Relaxed surfaces of Ti3TaC4 (Pm-3m)

Miller indices refer to the conventional cell with roughly a = 4.4 Å. A slab's termination, or an adsorbate's site, needn't be the most stable one. Unless it was free, the lattice is the bulk crystal's, which may come from another functional.

A (100) slab with F added as an adsorbate (C16FTa4Ti12), relaxed in r2SCAN with the first 16 atoms held:
33
Lattice="4.3659 4.3659 0 -4.3659 4.3659 0 0 0 21.4488" pbc="T T F"
C 0 0 6.172
C -2.183 2.183 6.196
C 2.183 2.183 6.196
C 0 4.366 6.172
Ti 0 2.183 6.286
Ti -2.183 4.366 6.286
Ti 2.183 4.366 6.286
Ti 0 6.549 6.286
Ta 0 0 8.383
Ti -2.183 2.183 8.383
C 0 2.183 8.383
Ti 2.183 2.183 8.383
C -2.183 4.366 8.383
Ta 0 4.366 8.383
C 2.183 4.366 8.383
C 0 6.549 8.383
Ti 0 2.154 10.546
Ti -2.212 4.366 10.546
Ti 2.212 4.366 10.546
Ti 0 6.577 10.546
C 0 0 10.587
C -2.183 2.183 10.574
C 2.183 2.183 10.574
C 0 4.366 10.572
Ti -2.183 2.183 12.641
Ti 2.183 2.183 12.641
Ta 0 4.366 12.615
C 0 2.198 12.767
C -2.168 4.366 12.767
C 2.168 4.366 12.767
C 0 6.534 12.767
Ta 0 0 12.922
F 0 0 14.82

A (100) slab with F added as an adsorbate (C16FTa4Ti12), relaxed in r2SCAN with the first 16 atoms held:
33
Lattice="4.3659 4.3659 0 -4.3659 4.3659 0 0 0 21.4488" pbc="T T F"
C 0 0 6.172
C -2.183 2.183 6.196
C 2.183 2.183 6.196
C 0 4.366 6.172
Ti 0 2.183 6.286
Ti -2.183 4.366 6.286
Ti 2.183 4.366 6.286
Ti 0 6.549 6.286
Ta 0 0 8.383
Ti -2.183 2.183 8.383
C 0 2.183 8.383
Ti 2.183 2.183 8.383
C -2.183 4.366 8.383
Ta 0 4.366 8.383
C 2.183 4.366 8.383
C 0 6.549 8.383
Ti 0.027 2.183 10.547
C 2.183 2.183 10.535
Ti 2.183 4.339 10.547
Ti -2.183 4.393 10.547
Ti -0.027 6.549 10.547
C 0 0 10.587
C -2.183 2.183 10.557
C 0 4.366 10.587
Ta 0 0 12.643
Ti -2.183 2.183 12.626
Ta 0 4.366 12.643
C -0.02 2.183 12.772
C -2.183 4.346 12.772
C 2.183 4.386 12.772
C 0.02 6.549 12.772
Ti 2.183 2.183 12.991
F 2.183 2.183 14.787
